Relaxed structures from a DFT study of interstitial H at the 30° Shockley partial in Ge (Fd-3m)

They can include metastable forms and reference structures, such as a clean host or a free molecule. Learned potentials proposed many of the starting structures, and made any amorphous part.

The defect in the perfect supercell (Ge576H, charge -1), relaxed in r2SCAN:
577
Lattice="20.8635 -19.6703 0 20.8635 19.6703 0 0 0 16.0607" pbc="T T T"
Ge 20.864 -17.21 0
Ge 23.182 -16.393 0.001
Ge 16.23 -13.923 -0.001
Ge 23.181 -13.935 0
Ge 18.548 -13.107 0
Ge 25.499 -13.117 0
Ge 18.547 -10.651 -0.001
Ge 25.498 -10.659 -0.001
Ge 11.591 -10.65 -0.001
Ge 13.909 -9.832 -0.001
Ge 20.865 -9.833 -0.001
Ge 27.814 -9.842 0.001
Ge 13.909 -7.375 -0.001
Ge 20.865 -7.376 -0.001
Ge 9.271 -6.556 0
Ge 16.227 -6.556 0
Ge 23.183 -6.556 -0.001
Ge 30.138 -6.561 0.008
Ge 9.272 -4.099 0
Ge 16.228 -4.099 -0.001
Ge 23.182 -4.098 -0.002
Ge 37.087 -4.095 0.013
Ge 4.635 -3.278 0
Ge 11.59 -3.28 0
Ge 18.546 -3.281 0
Ge 25.498 -3.275 0.001
Ge 4.635 -0.821 0
Ge 11.59 -0.823 0
Ge 18.547 -0.824 0
Ge 32.446 -0.758 0.014
Ge 39.412 -0.816 0
Ge 0.002 0.001 0.002
Ge 6.953 -0.004 0.001
Ge 13.908 -0.005 0
Ge 20.863 -0.001 -0.001
Ge 27.815 0.006 0.001
Ge 34.778 0.022 0.004
Ge 6.952 2.452 0
Ge 13.91 2.452 0.001
Ge 20.864 2.457 -0.001
Ge 27.817 2.465 0
Ge 34.775 2.478 0.001
Ge 9.27 3.268 0.002
Ge 16.228 3.268 0.002
Ge 23.181 3.279 0
Ge 30.132 3.292 0.001
Ge 37.095 3.291 0
Ge 9.269 5.724 0.002
Ge 16.23 5.724 0.003
Ge 23.182 5.736 -0.001
Ge 11.589 6.537 0.003
Ge 18.546 6.551 0.002
Ge 25.498 6.559 0
Ge 32.453 6.564 0
Ge 11.587 8.992 0.007
Ge 18.548 9.009 0.003
Ge 25.499 9.017 0
Ge 13.92 9.768 0.028
Ge 20.864 9.833 0.002
Ge 27.816 9.839 0
Ge 20.866 12.291 0.001
Ge 27.817 12.296 -0.001
Ge 23.181 13.114 0.002
Ge 23.181 15.571 0.001
Ge 18.546 16.393 0
Ge 32.417 -3.201 0.064
Ge 13.946 12.214 0.06
Ge 19.706 -16.389 2.008
Ge 19.705 -13.931 2.007
Ge 26.658 -13.937 2.007
Ge 15.069 -13.106 2.007
Ge 22.023 -13.113 2.008
Ge 22.022 -10.655 2.006
Ge 28.974 -10.662 2.008
Ge 15.069 -10.649 2.006
Ge 10.43 -9.831 2.008
Ge 17.387 -9.832 2.007
Ge 24.34 -9.837 2.007
Ge 10.431 -7.374 2.007
Ge 17.388 -7.375 2.006
Ge 24.341 -7.379 2.005
Ge 31.292 -7.389 2.013
Ge 12.749 -6.556 2.007
Ge 19.705 -6.557 2.007
Ge 26.659 -6.558 2.007
Ge 33.604 -6.561 2.011
Ge 5.794 -4.098 2.007
Ge 12.75 -4.099 2.007
Ge 19.706 -4.1 2.006
Ge 26.658 -4.099 2.005
Ge 33.624 -4.096 2.012
Ge 8.112 -3.28 2.008
Ge 15.068 -3.281 2.008
Ge 22.022 -3.278 2.007
Ge 28.975 -3.277 2.009
Ge 35.934 -3.266 2.018
Ge 1.161 -0.819 2.009
Ge 8.113 -0.823 2.008
Ge 15.069 -0.824 2.007
Ge 22.023 -0.82 2.006
Ge 28.977 -0.816 2.005
Ge 35.934 -0.808 2.009
Ge 3.478 0 2.009
Ge 10.43 -0.006 2.009
Ge 17.387 -0.005 2.009
Ge 24.34 0.001 2.007
Ge 31.285 0.035 2.022
Ge 38.253 0.006 2.009
Ge 3.478 2.458 2.008
Ge 10.431 2.45 2.009
Ge 17.388 2.451 2.009
Ge 24.34 2.459 2.007
Ge 31.29 2.488 2.014
Ge 38.251 2.465 2.007
Ge 5.795 3.275 2.009
Ge 12.749 3.267 2.01
Ge 19.704 3.275 2.008
Ge 26.656 3.283 2.008
Ge 33.612 3.292 2.011
Ge 12.751 5.723 2.011
Ge 19.706 5.733 2.008
Ge 26.658 5.74 2.007
Ge 33.614 5.748 2.007
Ge 15.074 6.525 2.021
Ge 8.112 6.55 2.009
Ge 22.022 6.556 2.008
Ge 28.975 6.564 2.007
Ge 15.084 8.975 2.032
Ge 22.023 9.014 2.008
Ge 28.976 9.021 2.007
Ge 10.429 9.823 2.012
Ge 17.388 9.83 2.011
Ge 24.34 9.836 2.009
Ge 17.387 12.292 2.01
Ge 24.341 12.293 2.008
Ge 19.705 13.113 2.008
Ge 26.657 13.116 2.008
Ge 19.705 15.572 2.009
Ge 22.022 16.393 2.009
Ge 20.864 -17.21 4.015
Ge 23.182 -16.391 4.016
Ge 16.227 -13.929 4.014
Ge 23.182 -13.934 4.015
Ge 18.545 -13.111 4.015
Ge 25.499 -13.115 4.015
Ge 18.545 -10.653 4.014
Ge 25.499 -10.657 4.014
Ge 11.59 -10.649 4.015
Ge 13.908 -9.831 4.015
Ge 20.863 -9.835 4.015
Ge 27.816 -9.838 4.016
Ge 13.909 -7.375 4.014
Ge 20.864 -7.378 4.013
Ge 27.816 -7.38 4.015
Ge 9.271 -6.555 4.016
Ge 16.227 -6.556 4.015
Ge 23.182 -6.557 4.013
Ge 30.133 -6.558 4.018
Ge 9.272 -4.099 4.015
Ge 16.228 -4.1 4.014
Ge 23.182 -4.099 4.013
Ge 30.136 -4.099 4.015
Ge 37.095 -4.097 4.02
Ge 4.635 -3.278 4.016
Ge 11.59 -3.28 4.016
Ge 18.546 -3.282 4.015
Ge 25.499 -3.277 4.014
Ge 32.451 -3.275 4.017
Ge 4.637 -0.821 4.016
Ge 11.591 -0.824 4.015
Ge 18.547 -0.826 4.014
Ge 25.499 -0.819 4.014
Ge 32.454 -0.814 4.013
Ge 39.411 -0.817 4.015
Ge 0.001 0.002 4.016
Ge 6.954 -0.002 4.016
Ge 13.909 -0.006 4.016
Ge 20.863 -0.002 4.015
Ge 27.816 0.003 4.014
Ge 34.771 0.008 4.017
Ge 6.955 2.455 4.015
Ge 13.911 2.45 4.017
Ge 20.864 2.456 4.015
Ge 27.817 2.462 4.014
Ge 34.772 2.466 4.015
Ge 9.272 3.273 4.017
Ge 16.23 3.263 4.022
Ge 23.18 3.279 4.015
Ge 30.129 3.297 4.022
Ge 37.09 3.284 4.015
Ge 9.273 5.731 4.016
Ge 16.235 5.717 4.024
Ge 23.182 5.736 4.015
Ge 30.133 5.751 4.017
Ge 11.59 6.548 4.017
Ge 18.547 6.553 4.016
Ge 25.498 6.559 4.015
Ge 32.452 6.564 4.015
Ge 11.593 9.007 4.018
Ge 18.549 9.012 4.017
Ge 25.499 9.017 4.015
Ge 13.909 9.827 4.019
Ge 20.865 9.834 4.018
Ge 27.815 9.842 4.014
Ge 13.912 12.289 4.015
Ge 20.864 12.292 4.015
Ge 27.817 12.297 4.014
Ge 16.227 13.114 4.017
Ge 23.181 13.114 4.016
Ge 23.181 15.572 4.015
Ge 18.547 16.396 4.017
Ge 19.704 -16.389 6.023
Ge 19.705 -13.931 6.021
Ge 26.659 -13.936 6.022
Ge 15.067 -13.109 6.022
Ge 22.022 -13.113 6.023
Ge 15.068 -10.651 6.021
Ge 22.022 -10.656 6.021
Ge 28.976 -10.66 6.022
Ge 10.43 -9.83 6.023
Ge 17.385 -9.833 6.022
Ge 24.339 -9.836 6.022
Ge 10.432 -7.374 6.022
Ge 17.387 -7.376 6.021
Ge 24.34 -7.378 6.02
Ge 31.296 -7.382 6.021
Ge 12.749 -6.556 6.023
Ge 19.705 -6.558 6.022
Ge 26.656 -6.557 6.022
Ge 33.612 -6.558 6.022
Ge 5.794 -4.098 6.022
Ge 12.75 -4.099 6.022
Ge 19.706 -4.1 6.022
Ge 26.658 -4.099 6.021
Ge 33.615 -4.097 6.022
Ge 8.112 -3.279 6.024
Ge 15.068 -3.281 6.023
Ge 22.023 -3.279 6.022
Ge 28.975 -3.276 6.022
Ge 35.93 -3.273 6.024
Ge 1.16 -0.819 6.023
Ge 8.114 -0.822 6.022
Ge 15.07 -0.825 6.022
Ge 22.023 -0.822 6.021
Ge 28.977 -0.817 6.021
Ge 35.933 -0.815 6.021
Ge 3.477 0 6.023
Ge 10.432 -0.004 6.024
Ge 17.389 -0.011 6.024
Ge 24.338 0.001 6.022
Ge 31.293 0.006 6.02
Ge 38.25 0.005 6.022
Ge 17.392 2.443 6.024
Ge 3.477 2.458 6.022
Ge 10.432 2.454 6.023
Ge 24.34 2.459 6.021
Ge 31.294 2.466 6.021
Ge 38.25 2.463 6.021
Ge 5.795 3.276 6.023
Ge 12.75 3.271 6.024
Ge 19.705 3.276 6.023
Ge 26.656 3.281 6.022
Ge 33.611 3.286 6.023
Ge 12.752 5.729 6.022
Ge 19.707 5.734 6.023
Ge 26.658 5.74 6.022
Ge 33.613 5.744 6.021
Ge 15.069 6.549 6.024
Ge 8.113 6.552 6.024
Ge 22.023 6.556 6.024
Ge 28.971 6.571 6.021
Ge 15.07 9.009 6.024
Ge 22.025 9.014 6.023
Ge 28.974 9.026 6.021
Ge 10.43 9.83 6.024
Ge 17.386 9.832 6.024
Ge 24.34 9.837 6.024
Ge 17.388 12.291 6.022
Ge 24.34 12.294 6.023
Ge 19.705 13.114 6.024
Ge 26.657 13.116 6.023
Ge 19.706 15.572 6.023
Ge 22.023 16.393 6.024
Ge 20.864 -17.21 8.029
Ge 23.181 -16.392 8.03
Ge 16.228 -13.928 8.028
Ge 23.181 -13.934 8.029
Ge 18.545 -13.11 8.029
Ge 25.499 -13.115 8.03
Ge 18.545 -10.653 8.028
Ge 25.498 -10.658 8.028
Ge 11.591 -10.649 8.029
Ge 13.908 -9.831 8.029
Ge 20.863 -9.835 8.029
Ge 27.815 -9.838 8.03
Ge 13.91 -7.375 8.029
Ge 20.864 -7.377 8.029
Ge 27.816 -7.381 8.027
Ge 9.271 -6.555 8.03
Ge 16.228 -6.556 8.03
Ge 23.182 -6.557 8.029
Ge 30.132 -6.558 8.025
Ge 9.272 -4.099 8.03
Ge 16.228 -4.1 8.029
Ge 23.182 -4.099 8.029
Ge 30.136 -4.099 8.028
Ge 37.094 -4.097 8.027
Ge 4.635 -3.277 8.031
Ge 11.59 -3.28 8.03
Ge 18.546 -3.282 8.031
Ge 25.499 -3.277 8.029
Ge 32.451 -3.273 8.029
Ge 4.637 -0.82 8.03
Ge 11.591 -0.824 8.03
Ge 18.548 -0.827 8.031
Ge 25.498 -0.819 8.027
Ge 32.454 -0.812 8.025
Ge 39.41 -0.817 8.028
Ge 0.001 0.002 8.031
Ge 6.954 -0.002 8.031
Ge 13.909 -0.006 8.03
Ge 20.864 -0.002 8.029
Ge 27.814 0.003 8.028
Ge 34.77 0.008 8.027
Ge 6.954 2.456 8.03
Ge 13.911 2.451 8.03
Ge 20.865 2.456 8.029
Ge 27.816 2.462 8.028
Ge 34.773 2.467 8.028
Ge 9.272 3.274 8.031
Ge 16.23 3.265 8.028
Ge 23.181 3.279 8.03
Ge 30.128 3.298 8.021
Ge 37.09 3.284 8.029
Ge 9.273 5.731 8.03
Ge 16.234 5.719 8.023
Ge 23.183 5.736 8.03
Ge 30.133 5.752 8.023
Ge 11.591 6.549 8.029
Ge 18.546 6.553 8.031
Ge 25.499 6.559 8.03
Ge 32.452 6.565 8.028
Ge 11.592 9.008 8.028
Ge 18.547 9.012 8.031
Ge 25.5 9.017 8.03
Ge 13.909 9.829 8.032
Ge 20.864 9.834 8.031
Ge 27.816 9.841 8.031
Ge 13.912 12.29 8.027
Ge 20.863 12.293 8.03
Ge 27.817 12.297 8.03
Ge 16.227 13.114 8.03
Ge 23.181 13.114 8.032
Ge 23.181 15.572 8.031
Ge 18.547 16.395 8.03
Ge 19.705 -16.388 10.037
Ge 19.705 -13.931 10.036
Ge 26.658 -13.937 10.036
Ge 15.069 -13.105 10.036
Ge 22.022 -13.113 10.037
Ge 22.021 -10.655 10.035
Ge 28.973 -10.662 10.036
Ge 15.069 -10.649 10.035
Ge 10.431 -9.831 10.038
Ge 17.387 -9.832 10.037
Ge 24.338 -9.836 10.036
Ge 10.432 -7.374 10.037
Ge 17.388 -7.375 10.036
Ge 24.341 -7.378 10.036
Ge 31.292 -7.389 10.027
Ge 12.75 -6.556 10.037
Ge 19.706 -6.557 10.038
Ge 26.658 -6.557 10.036
Ge 33.602 -6.559 10.033
Ge 5.794 -4.098 10.038
Ge 12.75 -4.099 10.037
Ge 19.706 -4.101 10.037
Ge 26.658 -4.098 10.036
Ge 33.622 -4.094 10.034
Ge 8.112 -3.28 10.039
Ge 15.068 -3.281 10.038
Ge 22.022 -3.278 10.037
Ge 28.976 -3.277 10.035
Ge 35.934 -3.266 10.032
Ge 1.16 -0.818 10.038
Ge 8.113 -0.823 10.038
Ge 15.069 -0.824 10.037
Ge 22.023 -0.821 10.036
Ge 28.975 -0.815 10.034
Ge 35.934 -0.808 10.033
Ge 3.478 0 10.038
Ge 10.431 -0.006 10.038
Ge 17.387 -0.006 10.038
Ge 24.339 0.001 10.036
Ge 31.279 0.04 10.013
Ge 38.253 0.007 10.037
Ge 3.477 2.458 10.037
Ge 10.43 2.451 10.037
Ge 17.388 2.451 10.037
Ge 24.341 2.459 10.037
Ge 31.289 2.49 10.024
Ge 38.251 2.465 10.035
Ge 5.795 3.276 10.038
Ge 12.749 3.268 10.038
Ge 19.704 3.275 10.038
Ge 26.657 3.282 10.037
Ge 33.612 3.293 10.033
Ge 12.751 5.723 10.034
Ge 19.707 5.732 10.036
Ge 26.659 5.74 10.037
Ge 33.614 5.748 10.034
Ge 15.073 6.527 10.03
Ge 8.112 6.55 10.038
Ge 22.022 6.556 10.038
Ge 28.975 6.564 10.036
Ge 15.079 8.979 10.023
Ge 22.023 9.014 10.037
Ge 28.976 9.02 10.036
Ge 10.429 9.823 10.036
Ge 17.386 9.831 10.039
Ge 24.34 9.835 10.039
Ge 17.387 12.292 10.036
Ge 24.341 12.293 10.038
Ge 19.704 13.114 10.04
Ge 26.657 13.116 10.038
Ge 19.704 15.573 10.038
Ge 22.022 16.394 10.04
Ge 20.865 -17.208 12.044
Ge 23.182 -16.391 12.045
Ge 16.229 -13.923 12.042
Ge 23.181 -13.932 12.044
Ge 18.548 -13.107 12.045
Ge 25.499 -13.115 12.044
Ge 18.547 -10.651 12.043
Ge 25.497 -10.656 12.042
Ge 11.591 -10.65 12.044
Ge 13.909 -9.832 12.044
Ge 20.865 -9.834 12.045
Ge 27.815 -9.839 12.044
Ge 13.91 -7.375 12.044
Ge 20.865 -7.377 12.044
Ge 27.817 -7.378 12.045
Ge 9.271 -6.556 12.046
Ge 16.228 -6.556 12.045
Ge 23.182 -6.556 12.044
Ge 30.139 -6.56 12.032
Ge 9.272 -4.099 12.045
Ge 16.228 -4.099 12.044
Ge 23.181 -4.098 12.043
Ge 37.089 -4.093 12.037
Ge 4.634 -3.279 12.046
Ge 11.59 -3.28 12.046
Ge 18.546 -3.281 12.045
Ge 25.497 -3.276 12.044
Ge 32.417 -3.199 11.986
Ge 4.635 -0.822 12.045
Ge 11.591 -0.824 12.045
Ge 18.547 -0.824 12.045
Ge 25.499 -0.818 12.043
Ge 32.443 -0.753 12.018
Ge 39.412 -0.813 12.043
Ge 0.002 0.004 12.046
Ge 6.952 -0.004 12.046
Ge 13.909 -0.006 12.045
Ge 20.863 -0.002 12.045
Ge 27.815 0.006 12.042
Ge 34.776 0.023 12.037
Ge 6.951 2.452 12.045
Ge 13.91 2.451 12.045
Ge 20.864 2.456 12.045
Ge 27.817 2.465 12.043
Ge 34.774 2.479 12.042
Ge 9.27 3.268 12.046
Ge 16.228 3.267 12.047
Ge 23.181 3.279 12.045
Ge 30.133 3.291 12.042
Ge 37.095 3.292 12.043
Ge 9.268 5.724 12.044
Ge 16.231 5.723 12.044
Ge 23.182 5.736 12.045
Ge 30.135 5.747 12.042
Ge 11.588 6.538 12.043
Ge 18.546 6.55 12.045
Ge 25.499 6.559 12.045
Ge 32.453 6.564 12.044
Ge 11.585 8.994 12.041
Ge 18.548 9.009 12.044
Ge 25.5 9.016 12.045
Ge 13.917 9.773 12.031
Ge 20.864 9.833 12.046
Ge 27.816 9.839 12.045
Ge 13.946 12.217 11.981
Ge 20.865 12.291 12.044
Ge 27.817 12.296 12.045
Ge 23.181 13.113 12.046
Ge 23.18 15.571 12.046
Ge 18.546 16.397 12.047
Ge 30.127 -4.094 12.053
Ge 16.235 13.112 12.053
Ge 31.226 -7.456 14.05
Ge 35.96 -0.753 14.049
Ge 31.289 0.022 14.049
Ge 19.716 -16.374 14.054
Ge 26.647 -13.951 14.051
Ge 19.712 -13.92 14.051
Ge 15.069 -13.107 14.052
Ge 22.028 -13.106 14.054
Ge 15.069 -10.65 14.052
Ge 22.026 -10.651 14.051
Ge 28.948 -10.694 14.051
Ge 10.431 -9.831 14.053
Ge 17.387 -9.832 14.052
Ge 24.343 -9.833 14.052
Ge 10.431 -7.375 14.052
Ge 17.388 -7.375 14.052
Ge 24.342 -7.376 14.051
Ge 33.614 -6.994 14.053
Ge 12.749 -6.556 14.053
Ge 19.706 -6.557 14.053
Ge 26.659 -6.555 14.053
H 33.613 -5.328 14.053
Ge 5.794 -4.098 14.053
Ge 12.75 -4.099 14.053
Ge 19.706 -4.1 14.052
Ge 26.654 -4.097 14.052
Ge 33.613 -3.662 14.053
Ge 8.112 -3.28 14.054
Ge 15.068 -3.28 14.053
Ge 22.023 -3.278 14.052
Ge 28.967 -3.266 14.054
Ge 36.001 -3.199 14.056
Ge 1.157 -0.822 14.053
Ge 8.113 -0.823 14.053
Ge 15.069 -0.824 14.053
Ge 22.023 -0.821 14.052
Ge 28.975 -0.808 14.05
Ge 3.473 -0.005 14.054
Ge 10.431 -0.005 14.054
Ge 17.387 -0.006 14.054
Ge 24.34 0.002 14.052
Ge 38.278 0.039 14.054
Ge 3.471 2.451 14.052
Ge 10.43 2.452 14.053
Ge 17.388 2.451 14.054
Ge 24.341 2.46 14.052
Ge 31.292 2.478 14.051
Ge 38.264 2.489 14.051
Ge 5.788 3.265 14.054
Ge 12.749 3.269 14.054
Ge 19.704 3.275 14.053
Ge 26.657 3.282 14.053
Ge 33.613 3.29 14.053
Ge 12.75 5.725 14.052
Ge 19.706 5.733 14.053
Ge 26.659 5.74 14.052
Ge 33.614 5.747 14.052
Ge 8.099 6.526 14.055
Ge 15.071 6.537 14.054
Ge 22.022 6.555 14.053
Ge 28.975 6.564 14.051
Ge 15.074 8.994 14.057
Ge 22.023 9.013 14.054
Ge 28.976 9.021 14.051
Ge 10.402 9.768 14.056
Ge 17.388 9.823 14.055
Ge 24.34 9.836 14.054
Ge 17.396 12.281 14.051
Ge 24.34 12.293 14.053
Ge 19.709 13.112 14.054
Ge 26.657 13.115 14.053
Ge 19.704 15.57 14.052
Ge 22.021 16.391 14.054
Ge 27.817 -7.381 16.058
Ge 30.128 -4.096 16.053
Ge 25.499 -0.818 16.059
Ge 30.135 5.748 16.059
Ge 16.236 13.11 16.052
